Relaxed structures from a DFT study of a Si dangling bond (backed by two O and one Si) near the interface of SiO2 on Si(001) (model 2)

They can include metastable forms and reference structures, such as a clean host or a free molecule. Learned potentials proposed many of the starting structures, and made any amorphous part.

A periodic cell (H5O84Si167, charge +1), relaxed in r2SCAN:
256
Lattice="12.1738 0 0 0 12.1738 0 0.0833 -0.0539 29.9199" pbc="T T T"
H 12.136 8.188 0.061
Si 9.072 6.958 0.204
Si 7.017 10.753 0.533
Si 4.113 5.26 0.674
O 7.858 7.943 0.666
Si 0.941 0.404 0.8
O 8.609 5.586 0.93
H 3.528 1.238 1.135
Si 10.06 3.013 1.077
O 3.88 6.811 1.069
Si 11.17 7.762 1.089
O 2.05 11.426 1.15
Si 4.914 1.768 1.223
Si 0.024 4.102 1.216
Si 10.91 11.645 1.246
Si 7.319 8.853 1.938
O 2.993 9.108 1.899
Si 6.149 0.06 2.212
Si 8.738 4.596 2.227
Si 1.137 2.337 2.285
Si 4.74 3.767 2.374
Si 3.549 7.659 2.423
Si 9.927 1.154 2.472
Si 12.058 6.073 2.463
Si 10.999 9.663 2.463
Si 2.518 10.573 2.462
Si 6.743 4.281 3.533
Si 5.596 8.012 3.513
Si 7.936 0.668 3.631
Si 9.037 9.199 3.62
Si 4.358 11.508 3.62
Si 2.957 3.011 3.677
Si 1.799 6.683 3.707
Si 10.277 5.464 3.82
Si 0.638 10.231 3.832
Si 11.653 1.816 3.866
Si 6.139 6.136 4.897
Si 3.681 1.175 4.979
Si 7.315 2.485 4.987
Si 9.646 7.359 5.043
Si 4.947 9.727 5.021
Si 8.498 11.005 5.018
Si 2.398 4.845 5.051
Si 0.053 12.116 5.131
Si 10.98 3.659 5.153
Si 1.229 8.44 5.172
Si 4.301 5.49 6.305
Si 1.897 0.576 6.423
Si 5.495 1.84 6.35
Si 9.119 3.041 6.423
Si 7.865 6.715 6.406
Si 11.507 7.897 6.434
Si 3.111 9.108 6.409
Si 6.712 10.376 6.41
Si 10.339 11.551 6.407
Si 0.622 4.28 6.484
Si 6.104 0.028 7.748
Si 4.896 3.673 7.713
Si 3.694 7.282 7.744
Si 9.74 1.204 7.768
Si 1.255 2.413 7.777
Si 8.514 4.883 7.762
Si 12.153 6.098 7.818
Si 7.289 8.545 7.77
Si 10.944 9.739 7.783
Si 2.497 10.937 7.783
Si 7.925 0.601 9.129
Si 11.581 1.802 9.123
Si 3.083 3.051 9.111
Si 6.704 4.259 9.124
Si 1.849 6.721 9.119
Si 5.476 7.929 9.136
Si 9.113 9.139 9.131
Si 0.629 10.348 9.113
Si 4.304 11.592 9.139
Si 10.33 5.474 9.155
Si 0.034 -0.02 10.503
Si 3.688 1.237 10.507
Si 7.3 2.411 10.485
Si 10.944 3.62 10.482
Si 2.471 4.886 10.456
Si 6.116 6.107 10.472
Si 9.73 7.33 10.486
Si 1.247 8.547 10.496
Si 4.884 9.767 10.499
Si 8.528 10.959 10.508
Si 9.116 2.995 11.849
Si 0.628 4.248 11.78
Si 4.305 5.483 11.822
Si 11.553 7.959 11.833
Si 1.866 0.594 11.866
Si 5.501 1.826 11.898
Si 7.923 6.739 11.856
Si 3.056 9.192 11.872
Si 6.701 10.372 11.871
Si 10.369 11.554 11.868
Si 8.476 4.858 13.142
Si 12.174 6.097 13.089
Si 3.732 7.338 13.133
Si 9.731 1.175 13.239
Si 1.262 2.453 13.157
Si 4.943 3.695 13.232
Si 7.352 8.58 13.237
Si 11.033 9.761 13.289
Si 2.449 10.977 13.323
Si 6.043 12.146 13.276
Si 10.321 5.383 14.445
Si 1.838 6.747 14.357
Si 11.614 1.84 14.496
Si 3.102 3.037 14.514
Si 7.88 0.546 14.603
Si 5.527 7.948 14.557
Si 6.756 4.324 14.655
Si 9.146 9.25 14.666
Si 4.261 11.525 14.747
Si 0.625 10.413 14.75
Si 10.01 7.321 15.623
Si 2.451 4.953 15.679
Si 7.39 2.437 15.905
Si 10.968 3.62 15.875
Si 1.342 8.447 15.894
Si 12.158 0.174 16.049
Si 3.662 1.283 15.988
Si 6.12 6.192 16.003
Si 4.885 9.611 16.099
Si 8.504 11.021 16.161
Si 0.603 4.523 17.031
Si 4.028 5.984 17.066
O 7.291 6.714 17.106
Si 11.794 7.427 17.111
Si 5.56 1.93 17.244
Si 9.332 2.581 17.241
Si 10.115 0.259 17.289
Si 3.269 8.268 17.309
Si 1.793 0.939 17.381
Si 6.78 9.941 17.5
O 0.088 5.971 17.676
O 5.268 3.269 18.124
O 6.035 0.754 18.26
H 2.157 11.979 18.267
Si 7.354 7.762 18.388
O 11.402 8.344 18.372
Si 1.448 3.017 18.584
O 9.108 3.33 18.701
Si 4.25 4.369 18.74
O 2.977 8.596 18.887
O 8.874 7.711 19.015
Si 6.037 11.52 19.061
O 2.875 3.6 19.15
O 9.753 10.131 19.264
Si 10.188 8.596 19.405
Si 10.437 11.592 19.445
O 6.292 7.267 19.522
O 4.533 11.287 19.625
O 0.421 2.92 19.83
O 12.018 11.572 19.857
O 4.968 4.976 20.048
Si 8.865 3.166 20.303
O 7.071 11.607 20.305
Si 2.908 8.328 20.492
O 7.848 1.933 20.551
Si 5.418 6.422 20.622
O 9.635 0.067 20.693
O 2.302 -0.029 20.763
O 4.057 7.257 20.926
O 1.394 7.9 20.875
O 10.849 8.405 20.851
O 10.275 2.851 21.022
O 8.206 4.475 20.992
Si 3.64 11.236 20.975
Si 8.096 0.421 21.076
Si 11.86 2.69 21.249
Si 0.729 12.023 21.158
O 3.222 9.707 21.258
Si 12.135 7.801 21.64
O 0.133 1.224 21.749
O 11.774 6.234 21.743
O 6.327 6.05 21.915
O 4.54 11.741 22.206
Si 7.308 4.806 22.32
O 0.647 10.892 22.276
O 0.119 3.742 22.377
H 7.909 0.295 22.521
O 6.515 3.454 22.76
Si 12.021 5.215 22.961
O 12.169 8.555 23.084
Si 12.185 10.119 23.528
O 8.227 5.224 23.589
O 1.153 5.75 23.721
Si 4.57 0.004 23.761
O 4.933 1.572 23.764
O 10.696 10.712 23.775
O 10.799 5.3 23.997
Si 6.082 2.644 24.102
O 3.106 11.87 24.382
Si 9.416 4.786 24.61
O 5.688 11.388 24.604
O 9.541 3.171 24.716
O 7.322 1.851 24.798
O 0.96 10.362 24.825
O 8.188 10.636 24.757
O 6.307 8.873 24.95
O 3.232 5.209 25.037
O 5.606 6.341 24.966
Si 9.712 11.084 25.01
O 5.475 3.727 25.124
O 9.656 0.529 25.2
Si 1.647 5.392 25.203
Si 6.708 10.388 25.337
Si 8.824 1.907 25.421
Si 4.739 5.093 25.523
Si 2.359 10.917 25.451
O 0.967 3.97 25.628
Si 6.045 7.597 25.887
O 3.317 9.681 25.863
O 9.203 5.453 26.073
O 1.265 6.623 26.189
O 10.291 10.175 26.215
O 2.904 2.414 26.56
O 7.384 7.248 26.722
O 0.437 1.549 26.822
Si 1.376 2.894 26.777
O 2.095 11.71 26.831
O 4.86 7.903 26.944
O 8.754 2.216 27.005
O 6.654 10.548 26.968
O 4.726 5.169 27.139
H 3.625 2.646 27.156
Si 8.281 6.025 27.274
Si 3.725 8.99 27.279
O 12.003 8.498 27.493
Si 1.08 7.431 27.583
Si 11.107 9.867 27.565
Si 0.886 0.211 27.654
O 7.308 4.816 27.766
O 2.415 8.296 27.923
O 11.975 11.206 27.857
O 5.429 2.923 28.086
O 1.166 3.676 28.161
Si 5.775 4.514 28.164
O 5.489 0.299 28.266
O 4.399 10.061 28.306
Si 5.815 10.872 28.346
O 9.278 0.149 28.489
Si 8.869 1.717 28.523
O 9.157 6.595 28.519
O 0.912 6.274 28.724
O 9.982 9.777 28.756
Si 5.859 1.677 29.041
O 1.292 0.712 29.147
O 7.454 1.816 29.293
Si 1.316 4.79 29.298
O 9.872 2.647 29.387
O 5.502 5.128 29.626
Si 9.382 11.091 29.576
O 2.884 4.74 29.764

A periodic cell (H5O84Si167, net moment 1 μB), relaxed in r2SCAN:
256
Lattice="12.1738 0 0 0 12.1738 0 0.0833 -0.0539 29.9199" pbc="T T T"
H 12.122 8.181 0.053
Si 9.067 6.949 0.205
Si 7.028 10.748 0.538
Si 4.106 5.248 0.666
O 7.85 7.934 0.658
Si 0.933 0.41 0.816
O 8.602 5.576 0.925
H 3.525 1.232 1.116
Si 10.06 3.01 1.092
O 3.863 6.8 1.054
Si 11.163 7.756 1.087
O 2.043 11.424 1.138
Si 4.911 1.76 1.218
Si 0.023 4.098 1.216
Si 10.908 11.645 1.257
Si 7.315 8.842 1.936
O 2.984 9.101 1.881
Si 6.146 0.054 2.211
Si 8.732 4.592 2.23
Si 1.132 2.336 2.297
Si 4.735 3.759 2.368
Si 3.539 7.651 2.411
Si 9.919 1.151 2.481
Si 12.053 6.069 2.46
Si 10.992 9.655 2.462
Si 2.511 10.566 2.451
Si 6.736 4.273 3.532
Si 5.586 8.001 3.503
Si 7.927 0.662 3.634
Si 9.03 9.188 3.617
Si 4.351 11.497 3.612
Si 2.955 3.006 3.678
Si 1.794 6.677 3.701
Si 10.272 5.46 3.818
Si 0.635 10.224 3.824
Si 11.645 1.813 3.874
Si 6.127 6.127 4.894
Si 3.676 1.164 4.974
Si 7.306 2.478 4.988
Si 2.389 4.839 5.048
Si 9.636 7.351 5.042
Si 4.937 9.714 5.013
Si 8.489 10.993 5.015
Si 0.047 12.106 5.127
Si 10.969 3.657 5.156
Si 1.22 8.431 5.165
Si 5.485 1.83 6.349
Si 4.288 5.48 6.306
Si 1.893 0.563 6.416
Si 9.108 3.035 6.424
Si 7.854 6.704 6.402
Si 11.499 7.888 6.429
Si 3.101 9.094 6.401
Si 6.702 10.359 6.403
Si 10.333 11.54 6.401
Si 0.615 4.271 6.483
Si 6.094 0.012 7.738
Si 4.879 3.66 7.715
Si 3.678 7.271 7.744
Si 9.736 1.194 7.759
Si 1.248 2.399 7.769
Si 8.497 4.874 7.764
Si 12.14 6.091 7.814
Si 7.277 8.53 7.767
Si 10.935 9.728 7.779
Si 2.482 10.919 7.772
Si 7.919 0.584 9.11
Si 11.581 1.78 9.115
Si 3.065 3.038 9.114
Si 6.684 4.251 9.125
Si 1.831 6.715 9.119
Si 5.462 7.917 9.132
Si 9.106 9.119 9.123
Si 0.619 10.332 9.112
Si 4.29 11.571 9.12
Si 10.318 5.463 9.152
Si 3.665 1.203 10.491
Si 7.288 2.39 10.463
Si 10.945 3.603 10.461
Si 2.44 4.874 10.456
Si 6.095 6.1 10.478
Si 9.724 7.316 10.491
Si 1.223 8.535 10.505
Si 4.868 9.756 10.492
Si 8.524 10.944 10.489
Si 12.191 12.134 10.506
Si 9.117 2.966 11.808
Si 0.601 4.251 11.79
Si 4.268 5.483 11.819
Si 6.695 10.367 11.842
Si 1.854 0.566 11.871
Si 5.483 1.791 11.864
Si 7.908 6.729 11.853
Si 11.544 7.938 11.853
Si 3.04 9.186 11.866
Si 10.362 11.502 11.868
Si 1.249 2.441 13.139
Si 8.498 4.825 13.095
Si 12.122 6.072 13.132
Si 3.679 7.336 13.146
Si 9.713 1.14 13.199
Si 4.903 3.656 13.173
Si 7.348 8.599 13.221
Si 10.978 9.719 13.323
Si 2.422 10.945 13.346
Si 6.032 12.127 13.261
Si 11.596 1.792 14.445
Si 1.793 6.742 14.392
Si 3.086 3.033 14.5
Si 6.737 4.265 14.53
Si 10.27 5.428 14.465
Si 5.512 7.958 14.51
Si 7.874 0.527 14.585
Si 9.134 9.165 14.705
Si 4.258 11.502 14.742
Si 0.594 10.342 14.77
Si 2.546 4.977 15.686
Si 10.966 3.595 15.772
Si 6.349 6.201 15.816
Si 7.396 2.441 15.854
Si 9.398 7.111 15.874
Si 12.148 0.143 16.014
Si 3.67 1.278 15.966
Si 1.144 8.348 15.997
Si 4.844 9.572 16.104
Si 8.491 10.998 16.138
O 7.866 6.644 16.439
Si 0.615 4.464 16.936
Si 4.22 6.029 17.032
Si 10.1 0.28 17.247
Si 5.569 1.975 17.21
Si 9.349 2.602 17.185
Si 11.472 7.266 17.153
Si 1.796 0.896 17.343
Si 3.208 8.22 17.299
Si 6.744 9.971 17.506
O 12.127 5.831 17.587
O 5.31 3.324 18.085
H 2.163 11.934 18.226
O 6.035 0.846 18.275
Si 1.455 2.984 18.504
O 9.126 3.364 18.649
O 11.292 7.987 18.591
Si 4.26 4.393 18.7
O 3.01 8.519 18.909
O 2.881 3.597 19.037
Si 6.029 11.588 19.018
O 9.95 10.151 19.129
Si 7.248 8.418 19.355
Si 10.502 11.649 19.398
O 8.798 7.884 19.542
O 6.253 7.13 19.553
Si 10.236 8.645 19.593
O 4.535 11.361 19.619
O 0.456 2.912 19.78
O 12.071 11.682 19.861
O 4.866 4.928 20.102
Si 8.892 3.186 20.246
O 7.075 11.647 20.264
O 7.892 1.945 20.497
Si 2.939 8.327 20.518
O 9.652 0.031 20.665
Si 5.362 6.348 20.683
O 2.336 0.026 20.804
Si 8.121 0.434 21.028
O 10.302 2.864 20.965
O 8.228 4.477 20.974
O 4.054 7.251 21.023
O 1.436 7.921 20.954
O 10.977 8.703 21.018
Si 3.664 11.27 20.974
Si 11.889 2.742 21.197
O 3.253 9.735 21.229
Si 0.76 12.1 21.182
Si 12.197 7.92 21.744
O 0.174 1.306 21.78
O 11.703 6.385 21.81
O 6.294 5.971 21.96
O 4.566 11.732 22.224
O 0.124 3.856 22.275
Si 7.338 4.769 22.311
O 0.664 10.969 22.306
H 7.933 0.324 22.477
O 6.595 3.392 22.757
Si 12.009 5.287 22.942
O 0.129 8.624 23.209
O 8.252 5.216 23.578
Si 12.227 10.205 23.575
O 1.155 5.785 23.709
Si 4.597 0.009 23.77
O 4.957 1.576 23.77
O 10.714 10.746 23.79
O 10.82 5.289 24.019
Si 6.115 2.632 24.107
O 3.139 11.908 24.417
Si 9.428 4.78 24.611
O 5.708 11.394 24.623
O 9.546 3.165 24.72
O 7.329 1.836 24.843
O 8.206 10.639 24.766
O 0.96 10.499 24.892
O 3.241 5.209 25.007
O 5.609 6.352 24.959
O 6.323 8.877 24.95
Si 9.727 11.091 25.025
O 5.503 3.745 25.094
O 9.67 0.532 25.237
Si 1.656 5.4 25.181
Si 6.728 10.39 25.346
Si 8.837 1.908 25.444
Si 4.745 5.095 25.502
Si 2.389 10.978 25.498
O 0.975 3.976 25.6
Si 6.05 7.601 25.884
O 3.315 9.706 25.881
O 9.202 5.449 26.071
O 1.288 6.618 26.19
O 10.304 10.172 26.222
O 2.922 2.466 26.54
O 7.385 7.246 26.723
O 0.459 1.554 26.81
Si 1.383 2.91 26.759
O 4.861 7.908 26.934
O 2.162 11.758 26.893
O 8.778 2.235 27.023
O 6.673 10.537 26.978
O 4.725 5.16 27.119
H 3.626 2.634 27.176
Si 8.279 6.02 27.273
Si 3.733 8.997 27.286
O 12.021 8.5 27.489
Si 1.095 7.428 27.583
Si 11.13 9.871 27.567
Si 0.906 0.231 27.669
O 7.303 4.812 27.759
O 12.009 11.208 27.843
O 2.428 8.295 27.929
O 5.431 2.915 28.079
O 1.149 3.69 28.139
Si 5.769 4.508 28.152
O 5.506 0.294 28.262
O 4.418 10.056 28.318
Si 5.834 10.867 28.355
O 9.283 0.151 28.492
Si 8.878 1.72 28.535
O 9.156 6.586 28.518
O 0.919 6.276 28.726
O 10.008 9.785 28.759
Si 5.864 1.674 29.041
O 1.268 0.747 29.166
O 7.458 1.821 29.296
Si 1.311 4.785 29.294
O 9.88 2.646 29.401
O 5.492 5.125 29.611
Si 9.394 11.092 29.58
O 2.881 4.72 29.75

A periodic cell (H5O84Si167, charge +1), relaxed in HSE06:
256
Lattice="12.1738 0 0 0 12.1738 0 0.0833 -0.0539 29.9199" pbc="T T T"
H 12.113 8.168 0.078
Si 9.052 6.949 0.229
Si 7.021 10.748 0.549
Si 4.113 5.264 0.693
O 7.843 7.93 0.7
Si 0.941 0.4 0.821
O 8.605 5.577 0.958
Si 10.053 3.01 1.1
O 3.908 6.812 1.102
Si 11.151 7.753 1.111
H 3.529 1.233 1.189
Si 0.012 4.102 1.237
O 2.052 11.431 1.18
Si 4.917 1.761 1.251
Si 10.914 11.639 1.273
O 2.994 9.108 1.922
Si 7.315 8.854 1.961
Si 6.157 0.054 2.23
Si 1.135 2.338 2.295
Si 8.74 4.592 2.254
Si 4.746 3.766 2.387
Si 3.553 7.662 2.445
Si 9.931 1.15 2.492
Si 12.05 6.072 2.484
Si 10.999 9.655 2.484
Si 2.521 10.571 2.483
Si 5.598 8.02 3.536
Si 7.94 0.667 3.647
Si 6.744 4.28 3.553
Si 9.036 9.2 3.637
Si 4.364 11.507 3.634
Si 2.958 3.011 3.683
Si 1.797 6.684 3.718
Si 10.276 5.463 3.841
Si 0.639 10.227 3.847
Si 11.656 1.818 3.878
Si 6.142 6.138 4.908
Si 3.684 1.176 4.984
Si 7.317 2.484 5
Si 4.949 9.731 5.039
Si 8.5 11.005 5.032
Si 2.399 4.844 5.056
Si 9.645 7.361 5.056
Si 0.054 12.115 5.139
Si 10.983 3.658 5.166
Si 1.231 8.438 5.185
Si 4.301 5.49 6.309
Si 1.9 0.577 6.426
Si 5.495 1.84 6.356
Si 9.121 3.039 6.431
Si 7.866 6.715 6.416
Si 11.507 7.896 6.442
Si 3.113 9.109 6.418
Si 6.715 10.377 6.421
Si 10.343 11.551 6.415
Si 0.626 4.28 6.49
Si 4.897 3.674 7.714
Si 3.695 7.281 7.747
Si 6.105 0.03 7.752
Si 9.743 1.204 7.772
Si 1.258 2.413 7.778
Si 8.516 4.882 7.765
Si 12.156 6.098 7.821
Si 7.29 8.545 7.775
Si 10.947 9.739 7.787
Si 2.497 10.939 7.785
Si 7.927 0.6 9.127
Si 11.585 1.802 9.121
Si 3.085 3.052 9.109
Si 6.705 4.258 9.122
Si 1.851 6.723 9.118
Si 5.477 7.929 9.134
Si 9.115 9.139 9.13
Si 0.632 10.348 9.112
Si 4.305 11.595 9.136
Si 10.332 5.473 9.154
Si 0.036 -0.018 10.498
Si 3.69 1.239 10.502
Si 7.3 2.41 10.478
Si 10.945 3.62 10.477
Si 2.471 4.886 10.452
Si 6.117 6.106 10.466
Si 9.733 7.33 10.481
Si 1.249 8.548 10.492
Si 4.884 9.769 10.492
Si 8.53 10.959 10.504
Si 9.117 2.99 11.838
Si 0.628 4.25 11.772
Si 4.307 5.483 11.812
Si 7.924 6.738 11.845
Si 11.556 7.96 11.824
Si 1.868 0.596 11.856
Si 5.503 1.826 11.891
Si 3.059 9.196 11.861
Si 6.699 10.375 11.859
Si 10.373 11.553 11.859
Si 1.262 2.455 13.143
Si 8.47 4.852 13.124
Si 12.172 6.099 13.081
Si 3.733 7.34 13.116
Si 9.731 1.173 13.227
Si 4.945 3.697 13.219
Si 7.347 8.581 13.218
Si 11.039 9.762 13.279
Si 2.451 10.979 13.309
Si 6.042 12.145 13.266
Si 1.843 6.751 14.336
Si 10.319 5.362 14.421
Si 11.614 1.839 14.477
Si 3.102 3.038 14.493
Si 5.527 7.95 14.538
Si 7.882 0.543 14.587
Si 6.757 4.321 14.641
Si 9.136 9.262 14.637
Si 0.633 10.416 14.735
Si 4.26 11.525 14.734
Si 10.04 7.331 15.553
Si 2.455 4.957 15.652
Si 7.391 2.43 15.889
Si 10.97 3.612 15.861
Si 1.361 8.452 15.874
Si 12.163 0.178 16.028
Si 3.659 1.287 15.966
Si 6.128 6.199 15.979
Si 4.889 9.61 16.081
Si 8.503 11.021 16.145
Si 0.606 4.531 17.003
Si 4.036 5.987 17.032
O 7.296 6.729 17.077
Si 11.811 7.434 17.069
Si 5.555 1.93 17.223
Si 9.332 2.572 17.223
Si 10.122 0.253 17.263
Si 3.281 8.263 17.286
Si 1.79 0.96 17.36
Si 6.778 9.946 17.481
O 0.075 5.974 17.633
O 5.27 3.277 18.089
O 6.012 0.752 18.24
O 11.389 8.344 18.319
H 2.154 12.009 18.254
Si 7.357 7.768 18.364
Si 1.454 3.04 18.563
O 9.1 3.311 18.683
Si 4.26 4.378 18.709
O 2.979 8.568 18.866
O 8.877 7.72 18.983
Si 6.036 11.524 19.046
O 2.886 3.614 19.115
O 9.776 10.128 19.247
Si 10.196 8.591 19.373
Si 10.45 11.591 19.422
O 6.306 7.267 19.502
O 4.545 11.28 19.628
O 0.443 2.968 19.819
O 12.028 11.592 19.837
O 4.977 4.984 20.015
Si 8.876 3.158 20.288
O 7.082 11.613 20.276
Si 2.916 8.312 20.471
O 7.864 1.93 20.556
Si 5.434 6.42 20.599
O 9.643 0.065 20.661
O 10.87 8.381 20.808
O 2.31 12.133 20.752
O 4.076 7.257 20.909
O 1.408 7.875 20.865
O 10.294 2.852 20.985
O 8.222 4.463 20.987
Si 3.642 11.222 20.97
Si 8.109 0.412 21.057
Si 0.737 12.038 21.139
Si 11.877 2.715 21.228
O 3.217 9.694 21.231
Si 12.146 7.799 21.624
O 0.163 1.252 21.715
O 11.774 6.241 21.763
O 6.343 6.04 21.888
O 4.529 11.711 22.214
Si 7.319 4.799 22.308
O 0.623 10.925 22.268
O 0.107 3.754 22.375
H 7.927 0.263 22.5
O 6.52 3.454 22.752
Si 12.012 5.22 22.976
O 12.172 8.579 23.05
Si 12.185 10.135 23.517
O 8.231 5.214 23.582
O 4.955 1.555 23.741
O 1.139 5.744 23.746
Si 4.581 -0.009 23.762
O 10.696 10.711 23.792
O 10.79 5.299 24.009
Si 6.08 2.646 24.09
O 3.126 11.875 24.404
Si 9.406 4.791 24.622
O 5.702 11.377 24.598
O 9.537 3.18 24.749
O 7.32 1.874 24.805
O 0.974 10.37 24.801
O 8.193 10.621 24.784
O 5.596 6.339 24.972
O 6.308 8.866 24.97
Si 9.712 11.085 25.024
O 5.441 3.724 25.094
O 3.216 5.225 25.058
O 9.639 0.531 25.197
Si 1.633 5.395 25.227
Si 8.817 1.91 25.436
Si 6.709 10.381 25.352
Si 4.727 5.09 25.52
Si 2.356 10.926 25.455
O 0.961 3.976 25.663
Si 6.03 7.589 25.9
O 3.302 9.69 25.887
O 9.179 5.468 26.078
O 1.244 6.626 26.207
O 10.301 10.192 26.233
O 2.888 2.408 26.578
O 7.357 7.237 26.748
Si 1.369 2.898 26.807
O 2.069 11.721 26.825
O 0.423 1.561 26.865
O 4.835 7.895 26.941
O 8.75 2.195 27.023
O 6.638 10.554 26.978
O 4.731 5.149 27.134
H 3.613 2.63 27.168
Si 8.262 6.021 27.292
Si 3.713 8.987 27.293
O 11.998 8.507 27.515
Si 1.068 7.434 27.599
Si 11.104 9.875 27.586
Si 0.879 0.214 27.676
O 7.298 4.803 27.778
O 2.405 8.293 27.935
O 11.974 11.209 27.884
O 5.415 2.912 28.108
O 1.181 3.683 28.19
Si 5.766 4.5 28.171
O 5.469 0.286 28.297
O 4.403 10.041 28.325
Si 5.809 10.864 28.363
O 9.283 0.154 28.529
Si 8.859 1.714 28.545
O 9.13 6.586 28.544
O 0.9 6.279 28.74
O 9.98 9.784 28.773
Si 5.845 1.665 29.061
O 1.294 0.699 29.169
O 7.438 1.8 29.301
Si 1.306 4.801 29.324
O 9.845 2.654 29.415
O 5.482 5.121 29.626
Si 9.385 11.091 29.603
O 2.862 4.766 29.814
